Relaxed structures from a DFT study of gaseous Co(C2H4); name: (ethylene)cobalt

They can include metastable forms and fragments. An ion may have rearranged or come apart. Learned potentials proposed many of the starting structures.

The neutral form of Co(C2H4) (2 C, 1 Co and 4 H atoms, doublet), relaxed in ωB97X-D3(BJ):
7
pbc="F F F"
Co 1.278 -0.523 -0.958
C -0.519 -0.47 -0.158
C 0.278 0.568 0.339
H -0.688 -1.37 0.428
H -1.261 -0.278 -0.93
H 0.741 0.491 1.32
H 0.169 1.582 -0.039

The cation of Co(C2H4) (2 C, 1 Co and 4 H atoms, charge +1, triplet), relaxed in ωB97X-D3(BJ):
7
pbc="F F F"
Co -0.199 -0.733 1.589
C -0.529 0.479 -0.088
C 0.579 -0.297 -0.307
H -0.434 1.501 0.271
H -1.504 0.182 -0.47
H 1.578 0.093 -0.127
H 0.509 -1.226 -0.869

The anion of Co(C2H4) (2 C, 1 Co and 4 H atoms, charge -1, triplet), relaxed in ωB97X-D3(BJ):
7
pbc="F F F"
Co 1.305 -0.541 -0.997
C -0.531 -0.466 -0.154
C 0.281 0.57 0.345
H -0.702 -1.368 0.429
H -1.278 -0.267 -0.92
H 0.75 0.486 1.323
H 0.176 1.587 -0.026
